Relaxed point defects in ScAgMg6S8 (Fm-3m)

Each is one defect in a periodic cell, named by the atoms that it adds and removes. Nearby atoms may have rearranged, and its site needn't be the most stable one. Unless it was free, the lattice is the bulk crystal's, which may come from another functional.

Ag in place of one S atom (Ag5Mg24S31Sc4, charge +1), relaxed in r2SCAN:
64
Lattice="0 10.5082 0 -10.5082 0 0 0 0 10.5082" pbc="T T T"
S -7.825 5.248 -0.001
S -10.488 7.957 -0.001
Sc -10.503 10.504 0.002
Ag -7.668 10.494 0.012
Ag -5.014 10.505 0.004
S -10.487 10.506 2.549
Mg -2.629 0.003 2.642
S -7.889 2.615 2.612
Mg -5.262 2.63 2.631
S -2.635 2.619 2.615
Mg -0.007 2.632 2.629
S -5.262 5.252 2.556
Mg -2.632 5.257 2.632
S -7.889 7.893 2.613
Mg -5.264 7.875 2.629
S -2.636 7.895 2.611
Mg -0.007 7.874 2.631
Mg -7.884 5.254 2.651
S -0.001 5.253 2.686
S -5.294 10.507 2.668
Mg -7.927 0 2.796
S -2.709 0.001 5.247
S -2.562 5.256 5.25
Mg -2.632 7.873 5.249
Sc -5.252 0 5.257
Ag -0.043 0 5.255
Mg -7.883 2.649 5.253
S -5.261 2.557 5.252
Mg -2.631 2.638 5.251
S -0.001 2.691 5.253
S -7.945 5.253 5.254
Ag -5.244 5.253 5.251
Sc -0.006 5.254 5.252
S -0.002 7.817 5.252
Mg -7.885 7.855 5.252
S -5.262 7.951 5.253
S -7.827 10.506 5.258
Mg -7.929 0 7.723
S -0.001 5.253 7.816
S -5.29 10.507 7.835
Mg -2.621 0.003 7.861
S -7.885 2.613 7.893
Mg -5.262 2.632 7.873
S -2.633 2.621 7.885
Mg -0.006 2.631 7.876
Mg -7.883 5.253 7.856
S -5.261 5.253 7.946
Mg -2.632 5.256 7.868
S -7.888 7.893 7.891
Mg -5.263 7.874 7.876
S -2.634 7.892 7.887
Mg -0.008 7.877 7.874
S -10.48 -0.001 7.952
S -2.5 0.008 10.496
S -10.48 2.551 10.506
Mg -2.621 2.645 10.504
S -5.288 2.675 10.505
Mg -7.928 2.783 10.506
Sc -5.251 5.25 10.506
Ag -0.035 5.249 10.505
S -2.706 5.257 10.505
Mg -7.927 7.711 10.506
S -5.293 7.837 10.506
Mg -2.63 7.862 10.504

Ag in place of one S atom (Ag5Mg24S31Sc4, charge +3), loosely relaxed in r2SCAN:
64
Lattice="0 10.5082 0 -10.5082 0 0 0 0 10.5082" pbc="T T T"
S -10.462 2.538 0.019
Mg -2.655 2.686 0.006
S -2.672 5.267 0.008
Ag -0.043 5.358 0.023
S -5.312 7.816 0.014
Mg -2.736 7.843 0.017
S -10.254 8.108 0.036
Sc -0.4 0.085 0.079
Mg -7.779 7.454 0.14
S -10.459 0.023 2.533
S -7.863 2.55 2.549
Mg -5.228 2.64 2.636
S -2.613 2.614 2.624
S -5.25 5.243 2.554
S -7.839 7.9 2.61
S -2.58 7.898 2.599
S -5.286 10.494 2.613
Mg -2.66 0.003 2.684
Mg -10.5 2.661 2.654
Mg -7.861 5.203 2.665
S -10.468 5.271 2.691
Mg -2.604 5.252 2.658
Mg -5.208 7.841 2.666
Mg -10.471 7.889 2.676
Mg -7.878 10.489 2.75
S -7.814 10.494 5.144
S -5.251 2.546 5.241
Mg -7.86 2.665 5.203
Mg -7.841 7.85 5.24
Sc -5.234 10.503 5.193
S -2.68 0.002 5.273
Ag -0.052 0.027 5.303
S -10.468 2.693 5.271
Mg -2.604 2.656 5.257
Ag -5.206 5.241 5.252
Sc -10.482 5.274 5.275
S -7.908 5.26 5.261
S -2.528 5.27 5.269
S -10.467 7.856 5.282
Mg -2.592 7.872 5.272
S -5.223 7.954 5.261
Mg -7.795 0.132 7.448
S -5.317 0.01 7.833
Mg -2.71 0.013 7.847
Mg -5.209 2.664 7.845
S -7.837 2.599 7.908
S -2.586 2.602 7.896
Mg -10.475 2.676 7.889
Mg -7.842 5.24 7.853
S -10.465 5.285 7.857
Mg -2.591 5.265 7.874
Mg -10.45 7.891 7.881
S -7.815 7.947 7.939
Mg -5.208 7.862 7.862
S -2.563 7.932 7.942
S -5.223 5.264 7.954
S -10.283 0.036 8.093
Ag -8.236 9.914 9.915
S -5.282 2.622 10.493
Mg -7.877 2.76 10.492
S -7.812 5.152 10.495
Sc -5.228 5.194 10.505
Ag -5.485 10.466 10.463
S -2.779 10.495 10.499

Ag in place of one S atom (Ag5Mg24S31Sc4, charge -1, atomic moments summing to 1 μB), loosely relaxed in r2SCAN:
64
Lattice="0 10.5082 0 -10.5082 0 0 0 0 10.5082" pbc="T T T"
Sc -10.21 10.472 0.019
Mg -5.279 2.614 2.611
S -2.646 2.632 2.617
Mg -0.009 2.609 2.611
Mg -7.896 5.25 2.649
S -5.254 5.249 2.552
Mg -2.638 5.251 2.613
Mg -5.286 7.881 2.613
S -2.651 7.869 2.625
Mg -0.015 7.877 2.614
Mg -2.614 10.505 2.602
S -0.042 10.498 2.603
S -7.892 2.68 2.682
S -0.026 5.246 2.692
S -7.897 7.817 2.677
Mg -7.959 10.5 2.683
S -5.257 10.503 2.666
S -2.697 -0.001 5.235
S -5.249 2.553 5.246
Mg -2.634 2.622 5.241
S -0.026 2.689 5.25
S -7.968 5.247 5.248
Ag -5.286 5.248 5.242
S -2.584 5.248 5.246
Sc -0.018 5.244 5.248
Mg -7.895 7.847 5.246
S -0.025 7.798 5.247
S -5.254 7.942 5.245
Mg -2.638 7.88 5.245
S -7.801 10.501 5.248
Sc -5.237 10.502 5.247
Mg -7.893 2.646 5.251
Ag -10.493 10.495 5.267
S -7.889 2.676 7.819
Mg -7.894 5.245 7.848
S -0.027 5.243 7.802
S -7.893 7.812 7.814
Mg -7.93 10.5 7.816
S -5.236 10.503 7.805
Mg -5.275 2.616 7.878
S -2.639 2.628 7.867
Mg -0.003 2.605 7.887
S -5.251 5.248 7.938
Mg -2.636 5.255 7.871
Mg -5.28 7.882 7.88
S -2.646 7.878 7.863
Mg -0.01 7.881 7.884
Mg -2.592 10.506 7.881
S -0.011 10.498 7.914
Ag -4.922 0.002 10.499
S -2.398 0.002 10.494
Mg -2.591 2.616 10.497
S -0.008 2.576 10.504
Mg -7.927 2.677 10.502
S -5.233 2.693 10.5
Ag -10.5 5.224 10.501
S -7.804 5.247 10.502
Sc -5.241 5.249 10.499
S -2.699 5.262 10.495
Mg -7.96 7.812 10.501
S -5.255 7.827 10.5
Mg -2.614 7.893 10.498
S -0.041 7.891 10.504
Ag -7.604 10.5 10.503

Ag in place of one S atom (Ag5Mg24S31Sc4, charge -3), loosely relaxed in r2SCAN:
64
Lattice="0 10.5082 0 -10.5082 0 0 0 0 10.5082" pbc="T T T"
Mg -7.932 2.588 0.003
S -0.075 2.601 0
S -5.198 2.718 0.003
S -7.792 5.241 0.003
Sc -5.229 5.256 0
Mg -7.972 7.908 0.004
Sc -10.122 10.476 0.027
Mg -2.622 0.006 2.598
Mg -5.3 2.612 2.613
Mg -0.008 2.603 2.605
S -2.658 2.662 2.632
S -5.249 5.255 2.566
Mg -2.644 5.263 2.606
Mg -5.304 7.897 2.609
S -2.657 7.863 2.646
Mg -0.014 7.9 2.605
Mg -7.964 10.502 2.586
S -0.093 10.507 2.618
S -5.215 0 2.686
Mg -7.9 5.251 2.66
S -0.045 5.252 2.705
S -7.902 7.767 2.738
S -7.896 2.734 2.752
S -2.681 0.007 5.223
Mg -2.644 2.622 5.246
S -2.596 5.254 5.249
Mg -2.644 7.897 5.245
Sc -5.225 0 5.258
S -5.246 2.565 5.259
Mg -7.902 2.652 5.263
S -0.052 2.704 5.253
S -7.997 5.247 5.256
Ag -5.315 5.253 5.255
Sc -0.027 5.251 5.254
Mg -7.9 7.843 5.253
S -0.044 7.801 5.251
S -5.25 7.944 5.251
Ag -10.458 10.507 5.265
S -7.791 10.501 5.263
S -7.909 2.731 7.776
S -0.054 5.252 7.802
S -7.899 7.749 7.769
S -2.661 7.873 7.845
S -5.206 10.505 7.8
Mg -2.614 0.004 7.878
Mg -5.306 2.604 7.905
S -2.655 2.647 7.861
Mg -0.013 2.599 7.907
Mg -7.905 5.242 7.852
S -5.249 5.249 7.941
Mg -2.647 5.262 7.884
Mg -5.306 7.896 7.896
Mg -0.01 7.9 7.901
Mg -7.944 10.502 7.905
S -0.083 10.505 7.899
Ag -4.938 0.013 10.506
S -2.391 0.01 10.497
Mg -2.608 2.632 10.503
Ag -10.461 5.236 10.505
S -2.682 5.285 10.498
S -5.215 7.825 10.505
Mg -2.624 7.906 10.501
S -0.094 7.887 10.506
Ag -7.63 10.502 10.496

Ag in place of one S atom (Ag5Mg24S31Sc4, charge +2, atomic moments summing to 0.6 μB), loosely relaxed in r2SCAN:
64
Lattice="0 10.5082 0 -10.5082 0 0 0 0 10.5082" pbc="T T T"
Ag -7.796 0.006 0.017
S -5.248 5.247 2.548
S -10.441 10.501 2.51
Mg -10.499 2.631 2.628
S -7.869 2.579 2.577
Mg -5.242 2.636 2.635
S -2.617 2.602 2.604
Mg -7.865 5.25 2.644
Mg -2.611 5.248 2.636
Mg -10.499 7.863 2.627
S -7.87 7.918 2.58
Mg -5.242 7.858 2.632
S -2.616 7.893 2.599
S -10.481 5.248 2.672
S -5.295 10.502 2.651
Mg -2.638 10.502 2.665
Mg -7.895 10.502 2.855
S -5.249 2.543 5.247
Mg -7.864 2.645 5.248
Mg -2.611 2.638 5.246
S -10.481 2.675 5.247
Sc -10.5 5.246 5.245
S -7.928 5.246 5.244
Ag -5.223 5.242 5.249
S -2.547 5.249 5.245
S -10.484 7.818 5.245
Mg -7.865 7.847 5.249
S -5.249 7.947 5.245
Mg -2.612 7.857 5.243
S -2.695 10.5 5.25
Ag -0.054 10.502 5.243
S -7.818 10.5 5.254
Sc -5.243 10.5 5.25
Mg -7.894 10.499 7.66
S -10.481 5.244 7.816
Mg -7.862 5.25 7.846
S -5.292 10.498 7.843
Mg -2.632 10.502 7.836
Mg -10.499 2.625 7.864
S -7.868 2.581 7.919
Mg -5.242 2.633 7.86
S -2.616 2.606 7.885
S -5.247 5.244 7.945
Mg -2.61 5.245 7.856
Mg -10.499 7.862 7.861
S -7.87 7.915 7.912
Mg -5.243 7.853 7.856
S -2.616 7.888 7.888
S -10.441 10.498 7.976
S -2.621 0 10.498
S -10.441 2.513 10.5
S -5.292 2.661 10.5
Mg -2.631 2.664 10.499
Mg -7.896 2.85 10.501
S -7.818 5.249 10.502
Sc -5.242 5.247 10.501
S -2.694 5.249 10.502
Ag -0.048 5.25 10.496
Mg -7.887 7.655 10.498
S -5.286 7.838 10.499
Mg -2.638 7.832 10.498
S -10.44 7.981 10.499
Ag -5.165 10.5 10.504
Sc -0.197 10.497 10.5

Ag in place of one S atom (Ag5Mg24S31Sc4, charge -2, atomic moments summing to 0.5 μB), loosely relaxed in r2SCAN:
64
Lattice="0 10.5082 0 -10.5082 0 0 0 0 10.5082" pbc="T T T"
Ag -10.477 5.23 0
S -7.8 5.248 0.001
S -5.243 7.834 0.008
S -0.078 7.888 0.013
Sc -10.164 10.472 0.033
Ag -7.623 10.495 0.005
Mg -7.977 7.865 0.089
Mg -2.625 -0.001 2.598
Mg -5.297 2.605 2.6
S -2.658 2.647 2.623
Mg -0.013 2.598 2.601
S -5.253 5.243 2.561
Mg -2.643 5.257 2.612
Mg -5.302 7.879 2.626
S -2.663 7.866 2.64
Mg -0.027 7.88 2.625
Mg -7.976 10.418 2.636
S -0.081 10.492 2.618
S -7.902 2.675 2.679
Mg -7.9 5.221 2.656
S -0.038 5.24 2.703
S -5.242 10.498 2.673
S -7.908 7.749 2.756
S -2.695 0.007 5.229
Mg -7.899 2.649 5.226
S -5.248 2.564 5.238
Mg -2.641 2.626 5.242
S -0.04 2.702 5.243
Mg -2.642 7.892 5.25
Sc -5.234 0.002 5.251
S -7.983 5.248 5.256
Ag -5.302 5.254 5.253
S -2.593 5.254 5.25
Sc -0.024 5.251 5.254
Mg -7.899 7.849 5.284
S -0.037 7.801 5.264
S -5.252 7.948 5.262
Ag -10.472 10.504 5.272
S -7.799 10.505 5.258
S -5.215 0.014 7.796
S -7.904 2.749 7.758
S -0.041 5.262 7.805
S -7.903 7.826 7.831
Mg -2.602 0.009 7.879
S -0.045 0.003 7.913
Mg -7.931 0.077 7.877
Mg -5.292 2.626 7.88
S -2.649 2.645 7.863
Mg -0.014 2.614 7.891
Mg -7.9 5.28 7.856
S -5.25 5.268 7.942
Mg -2.643 5.264 7.879
Mg -5.299 7.907 7.902
S -2.658 7.882 7.86
Mg -0.014 7.904 7.907
Mg -7.925 2.626 10.428
Ag -4.933 0.014 10.498
S -2.395 0.012 10.493
Mg -2.598 2.627 10.497
S -0.037 2.589 10.502
S -5.211 2.716 10.491
Sc -5.238 5.259 10.506
S -2.695 5.275 10.498
Mg -2.625 7.906 10.507

Ag in place of one Mg atom (Ag5Mg23S32Sc4, charge -1), loosely relaxed in r2SCAN:
64
Lattice="0 10.5082 0 -10.5082 0 0 0 0 10.5082" pbc="T T T"
Ag -5.256 0.026 0.017
Sc -0.003 0.022 0.016
Mg -7.901 2.637 0.014
Mg -2.608 2.635 0.013
Mg -7.891 7.887 0.002
Mg -2.619 7.885 0.004
S -5.255 5.278 2.546
Mg -7.901 0.016 2.627
Mg -2.608 0.017 2.625
S -7.768 2.628 2.622
Mg -5.26 2.627 2.617
S -2.752 2.626 2.625
Ag -0.013 2.612 2.614
Mg -7.904 5.234 2.611
Mg -2.608 5.237 2.611
S -7.861 7.881 2.624
Mg -5.256 7.88 2.619
S -2.652 7.88 2.626
Mg -0.002 7.877 2.619
S -0.002 10.381 2.562
S 0.001 5.374 2.685
S -5.254 10.484 2.701
Ag -0.001 0.004 5.247
Mg -7.904 2.621 5.232
Mg -2.608 2.619 5.232
Ag -5.256 5.231 5.225
S -2.564 5.248 5.242
Sc -0.001 5.232 5.228
S -7.948 5.253 5.243
Mg -7.89 7.878 5.245
Mg -2.62 7.875 5.247
S -5.255 2.548 5.267
S 0 7.812 5.272
S -5.255 7.936 5.256
S -7.816 10.502 5.253
Sc -5.257 10.502 5.255
S -2.697 10.5 5.251
S -0.004 2.69 5.368
S -0.001 5.28 7.807
S -5.255 10.497 7.822
Mg -7.89 0.005 7.877
Mg -2.62 0.006 7.877
S -7.862 2.627 7.876
Mg -5.257 2.627 7.871
S -2.652 2.628 7.879
Mg -0.002 2.627 7.873
Mg -7.891 5.248 7.869
Mg -2.619 5.249 7.868
S -5.254 5.265 7.932
S -7.872 7.881 7.877
Mg -5.255 7.881 7.872
S -2.637 7.882 7.88
Mg 0 7.882 7.874
S 0 10.483 7.944
S -10.505 2.564 10.378
S -7.949 0.006 10.503
S -2.565 0.004 10.503
S -5.254 2.708 10.474
S -7.814 5.262 10.492
Sc -5.256 5.259 10.5
S -2.698 5.26 10.491
Ag -0.002 5.253 10.507
S -5.254 7.825 10.488
S -0.001 7.951 10.474

Mg in place of one S atom (Ag4Mg25S31Sc4, charge +2), loosely relaxed in r2SCAN:
64
Lattice="0 10.5082 0 -10.5082 0 0 0 0 10.5082" pbc="T T T"
Ag -4.121 1.112 1.127
S -5.296 5.275 2.528
S -10.472 10.491 2.509
S -7.915 2.606 2.602
S -2.633 2.629 2.619
Mg -0.009 2.621 2.616
Mg -7.965 5.255 2.611
Mg -2.661 5.263 2.611
S -7.946 7.848 2.601
Mg -5.313 7.835 2.642
Mg -0.02 7.814 2.607
S -2.664 7.881 2.606
S -0.061 5.217 2.656
S -5.465 10.367 2.689
Mg -7.975 10.477 2.703
Mg -5.43 2.823 2.824
Mg -2.417 10.358 2.824
S -0.061 2.657 5.215
S -8.001 5.223 5.22
S -2.624 5.222 5.216
Sc -0.058 5.227 5.229
Mg -7.94 7.836 5.238
S -0.056 7.79 5.221
S -7.873 10.484 5.246
Ag -0.055 10.472 5.248
S -5.297 2.527 5.274
Mg -7.966 2.612 5.255
Mg -2.66 2.62 5.259
Ag -5.317 5.253 5.252
Mg -2.678 7.825 5.26
S -5.304 7.931 5.255
Sc -5.332 10.468 5.303
S -2.762 10.492 5.273
Mg -7.999 10.489 7.749
S -7.938 2.599 7.848
Mg -5.309 2.643 7.838
Mg -0.016 2.608 7.814
Mg -7.939 5.236 7.836
S -0.054 5.225 7.793
Mg -2.675 5.264 7.821
Mg -5.304 7.84 7.841
Mg -0.047 7.845 7.842
S -2.661 2.617 7.872
S -5.304 5.256 7.932
S -7.933 7.868 7.869
S -2.676 7.861 7.858
S -10.505 10.485 7.93
S -5.348 10.492 7.932
Mg -2.655 10.485 7.857
S -5.454 2.694 10.373
Mg -2.415 2.813 10.356
Mg -6.243 10.339 10.355
S -2.47 10.397 10.37
S -10.465 2.515 10.485
Mg -7.971 2.695 10.473
S -7.866 5.24 10.485
Sc -5.322 5.291 10.47
S -2.759 5.28 10.485
Ag -0.051 5.252 10.472
Mg -7.999 7.739 10.488
S -5.349 7.931 10.49
Mg -2.661 7.869 10.475
S -0.001 7.939 10.486
Sc -10.439 10.462 10.461

Mg in place of one S atom (Ag4Mg25S31Sc4, charge +4), relaxed in r2SCAN:
64
Lattice="0 10.5082 0 -10.5082 0 0 0 0 10.5082" pbc="T T T"
Ag -3.958 1.408 1.445
S -5.329 5.288 2.505
S -7.949 7.914 2.53
S -5.516 10.371 2.536
S -10.461 10.49 2.451
Mg -10.505 2.648 2.642
S -7.975 2.562 2.562
Mg -7.985 5.298 2.628
Mg -2.661 5.284 2.644
Mg -5.323 7.831 2.623
Mg -0.017 7.812 2.612
S -2.678 7.862 2.584
S -2.499 2.749 2.723
S -0.034 5.249 2.651
Mg -8.002 10.482 2.833
Mg -5.576 2.906 2.898
Mg -2.363 10.29 2.887
S -0.034 2.655 5.248
S -7.984 5.232 5.23
Ag -5.299 5.239 5.241
S -2.627 5.248 5.245
Sc -0.057 5.242 5.241
Mg -7.957 7.826 5.235
S -0.051 7.824 5.223
S -5.332 7.924 5.22
Sc -5.335 10.449 5.19
S -7.886 10.481 5.228
S -5.328 2.505 5.282
Mg -7.983 2.63 5.297
Mg -2.658 2.651 5.272
Mg -2.684 7.812 5.269
S -2.781 10.489 5.268
Ag -0.097 10.498 5.257
Mg -7.993 10.475 7.623
Mg -5.319 2.622 7.835
Mg -0.017 2.614 7.814
Mg -7.955 5.233 7.827
S -0.049 5.226 7.824
Mg -2.681 5.267 7.811
Mg -5.322 7.797 7.797
Mg -0.056 7.835 7.832
S -5.393 10.466 7.847
Mg -2.659 10.478 7.783
S -7.943 2.53 7.915
S -2.678 2.588 7.86
S -5.333 5.219 7.921
S -7.942 7.92 7.921
S -2.692 7.874 7.871
S -10.504 10.479 7.971
Mg -2.371 2.882 10.302
Mg -5.228 10.267 10.27
S -5.494 2.544 10.389
Sc -5.331 5.189 10.447
S -2.731 10.392 10.379
Sc -0.309 10.452 10.449
S -10.46 2.455 10.483
Mg -7.992 2.832 10.481
S -7.883 5.227 10.481
S -2.779 5.272 10.485
Ag -0.094 5.265 10.492
Mg -7.994 7.621 10.475
S -5.389 7.844 10.462
Mg -2.662 7.786 10.47
S -10.504 7.978 10.478

Mg in place of one S atom (Ag4Mg25S31Sc4, charge -2), loosely relaxed in r2SCAN:
64
Lattice="0 10.5082 0 -10.5082 0 0 0 0 10.5082" pbc="T T T"
Ag -4.681 0.027 0.031
Mg -8.02 2.648 0.017
S -0.051 2.599 0.004
S -5.244 2.677 0.004
S -7.797 5.243 0.003
Sc -9.914 10.481 0.012
Mg -2.602 0.005 2.6
S -0.067 0.001 2.61
Mg -5.314 2.628 2.628
S -2.675 2.646 2.622
Mg -0.025 2.611 2.612
S -5.26 5.262 2.558
Mg -2.652 5.261 2.614
Mg -5.32 7.891 2.622
S -2.672 7.874 2.63
Mg -0.029 7.898 2.611
Mg -8.036 0.006 2.658
S -5.259 0.006 2.653
S -7.908 2.733 2.74
Mg -7.917 5.254 2.67
S -0.06 5.254 2.698
S -7.915 7.772 2.728
S -2.701 0.012 5.234
Mg -2.653 2.632 5.246
Sc -0.041 5.25 5.249
Mg -7.918 7.835 5.246
Mg -2.654 7.893 5.243
S -5.259 2.556 5.262
Mg -7.919 2.664 5.26
S -0.066 2.7 5.254
S -7.997 5.248 5.254
Ag -5.316 5.253 5.254
S -2.609 5.258 5.252
S -0.061 7.801 5.253
S -5.261 7.949 5.253
Ag -10.472 10.504 5.265
S -7.793 10.507 5.258
Sc -5.233 10.506 5.267
S -7.92 2.723 7.78
Mg -7.922 5.241 7.84
S -0.069 5.253 7.8
S -7.916 7.757 7.765
Mg -8.047 10.492 7.831
S -5.256 -0.001 7.855
Mg -2.603 0.002 7.889
Mg -5.321 2.621 7.894
S -2.671 2.636 7.87
Mg -0.028 2.604 7.904
S -5.261 5.252 7.947
Mg -2.658 5.259 7.878
Mg -5.323 7.882 7.884
S -2.68 7.879 7.854
Mg -0.031 7.893 7.896
S -0.068 10.503 7.895
S -2.242 0.013 10.491
Mg -2.591 2.627 10.501
Ag -10.478 5.232 10.503
Sc -5.24 5.258 10.506
S -2.703 5.28 10.499
Mg -8.058 7.82 10.504
S -5.262 7.873 10.506
Mg -2.612 7.911 10.497
S -0.077 7.888 10.506
Mg -7.258 10.47 10.485

Mg in place of one S atom (Ag4Mg25S31Sc4, charge -4), relaxed in r2SCAN:
64
Lattice="0 10.5082 0 -10.5082 0 0 0 0 10.5082" pbc="T T T"
S -2.735 5.247 0.008
S -5.261 7.773 0.007
Sc -5.369 5.139 0.105
Ag -0.004 5.155 0.11
Ag -5.353 10.5 0.108
S -0.009 10.499 2.492
Mg -8.091 2.42 2.608
Mg -5.407 2.591 2.559
S -2.697 2.633 2.617
Mg -0.194 2.818 2.635
Mg -7.914 5.104 2.562
Mg -2.651 5.311 2.647
S -5.157 5.353 2.627
S -7.876 7.813 2.617
Mg -5.198 7.858 2.646
S -2.609 7.899 2.593
Mg -0.018 7.957 2.618
Mg -7.691 10.317 2.63
Mg -2.552 10.491 2.618
S -0.116 5.426 2.765
S -5.082 10.393 2.765
Ag -10.393 0.116 5.145
S -5.144 2.478 5.304
Mg -2.616 2.63 5.265
Mg -7.845 2.666 5.268
S -0.07 2.773 5.298
Ag -5.367 5.143 5.258
S -2.631 5.302 5.288
Sc -0.065 5.335 5.321
S -8.033 5.365 5.305
Mg -7.879 7.894 5.264
S -5.207 7.878 5.286
Mg -2.626 7.883 5.255
S -0.041 7.896 5.294
S -7.737 10.439 5.297
Sc -5.174 10.445 5.321
S -2.612 10.468 5.293
Mg -5.209 2.6 7.831
Mg -0.03 2.631 7.845
S -2.623 2.657 7.847
Mg -7.909 5.3 7.832
S -7.852 7.886 7.846
Mg -7.878 10.479 7.843
S -7.876 2.632 7.864
Mg -2.661 5.264 7.906
S -0.044 5.301 7.873
Mg -5.244 7.847 7.905
S -2.641 7.868 7.898
Mg -0.003 7.893 7.88
S -5.208 10.465 7.873
Mg -2.616 10.505 7.879
S -0.032 10.478 7.871
S -5.265 5.243 7.971
S -5.103 2.619 10.344
S -7.888 5.404 10.345
S -0.072 2.501 10.366
Mg -2.594 2.607 10.444
Mg -7.902 7.912 10.444
S -8.007 10.434 10.364
Mg -7.788 2.713 10.46
Mg -2.65 7.858 10.498
S -0.033 7.899 10.461
S -2.609 10.476 10.461
Sc -0.04 10.469 10.452

Mg in place of one S atom (Ag4Mg25S31Sc4, charge +3, atomic moments summing to 0.3 μB), loosely relaxed in r2SCAN:
64
Lattice="0 10.5082 0 -10.5082 0 0 0 0 10.5082" pbc="T T T"
Ag -3.99 1.301 1.326
S -5.314 5.28 2.515
S -10.476 10.49 2.482
S -7.949 2.579 2.577
Mg -0.006 2.635 2.629
Mg -7.977 5.276 2.616
Mg -2.658 5.271 2.627
Mg -5.318 7.828 2.635
Mg -0.016 7.812 2.606
S -7.946 7.882 2.563
S -2.672 7.863 2.599
S -5.483 10.367 2.613
S -2.558 2.702 2.687
S -0.043 5.237 2.654
Mg -7.987 10.476 2.766
Mg -5.513 2.873 2.868
Mg -2.386 10.306 2.872
S -0.044 2.657 5.236
S -7.996 5.225 5.223
Ag -5.308 5.246 5.246
S -2.622 5.237 5.233
Sc -0.057 5.23 5.229
Mg -7.951 7.833 5.234
S -0.055 7.798 5.22
S -5.32 7.926 5.236
S -7.882 10.483 5.245
Sc -5.339 10.456 5.248
S -5.315 2.514 5.275
Mg -7.977 2.617 5.276
Mg -2.658 2.636 5.264
Mg -2.681 7.815 5.266
S -2.774 10.489 5.27
Ag -0.078 10.481 5.25
Mg -7.989 10.476 7.718
Mg -5.315 2.634 7.83
Mg -0.015 2.607 7.813
Mg -7.948 5.232 7.834
S -0.053 5.223 7.798
Mg -2.679 5.268 7.813
Mg -5.309 7.813 7.815
Mg -0.052 7.839 7.836
Mg -2.662 10.478 7.814
S -7.94 2.563 7.883
S -2.671 2.606 7.857
S -5.319 5.233 7.924
S -7.934 7.887 7.887
S -2.684 7.861 7.858
S -5.363 10.477 7.888
S -0.007 10.48 7.945
Mg -2.392 2.863 10.309
Mg -5.68 10.328 10.335
S -5.466 2.619 10.379
S -2.649 10.379 10.36
S -10.473 2.486 10.484
Mg -7.983 2.762 10.473
S -7.876 5.24 10.486
Sc -5.331 5.242 10.455
S -2.769 5.277 10.485
Ag -0.068 5.255 10.478
Mg -7.988 7.712 10.476
Mg -2.666 7.824 10.47
S -5.36 7.886 10.475
S -0.009 7.953 10.48
Sc -0.154 10.453 10.451

Mg in place of one S atom (Ag4Mg25S31Sc4, charge +1, atomic moments summing to 0.5 μB), relaxed in r2SCAN:
64
Lattice="0 10.5082 0 -10.5082 0 0 0 0 10.5082" pbc="T T T"
Mg -8.018 7.738 0.052
Ag -4.155 0.984 1.011
S -5.293 5.271 2.531
S -7.925 2.597 2.596
S -2.676 2.606 2.584
Mg -0.032 2.604 2.609
Mg -7.966 5.224 2.623
Mg -2.663 5.239 2.611
Mg -0.028 7.829 2.606
Mg -5.323 7.85 2.649
S -2.676 7.858 2.614
S -10.486 10.491 2.559
S -0.069 5.213 2.657
S -7.944 7.788 2.669
Mg -7.998 10.413 2.666
S -5.475 10.389 2.709
Mg -5.411 2.777 2.78
Mg -2.421 10.358 2.786
Mg -7.964 2.617 5.225
Mg -2.661 2.617 5.235
S -0.069 2.662 5.212
S -7.994 5.224 5.226
Ag -5.323 5.25 5.248
S -2.633 5.226 5.221
Sc -0.058 5.233 5.233
S -0.068 7.792 5.231
S -7.86 10.488 5.237
S -5.293 2.535 5.268
Mg -7.948 7.836 5.262
Mg -2.678 7.837 5.263
S -5.304 7.931 5.268
Sc -5.323 10.477 5.312
S -2.766 10.497 5.275
Ag -0.043 10.471 5.259
Mg -8.041 0.043 7.741
Mg -5.314 2.649 7.844
Mg -0.022 2.598 7.823
S -7.938 2.671 7.791
S -0.064 5.233 7.796
Mg -7.949 5.263 7.833
Mg -2.678 5.263 7.834
S -5.348 0.002 7.919
S -2.667 2.628 7.86
S -5.309 5.269 7.932
S -7.934 7.882 7.885
Mg -5.311 7.865 7.861
S -2.682 7.855 7.857
Mg -0.05 7.865 7.859
Mg -2.646 10.489 7.907
S -0.035 10.489 7.906
Mg -6.424 10.34 10.317
Mg -7.967 2.705 10.417
S -5.455 2.699 10.386
Mg -2.4 2.768 10.365
S -2.324 10.436 10.395
S -10.442 2.536 10.492
S -7.855 5.247 10.489
Ag -0.052 5.241 10.472
Sc -5.318 5.297 10.475
S -2.762 5.287 10.492
S -5.36 7.926 10.505
Mg -2.644 7.935 10.479
S -0.009 7.91 10.492
Sc -10.117 10.453 10.482
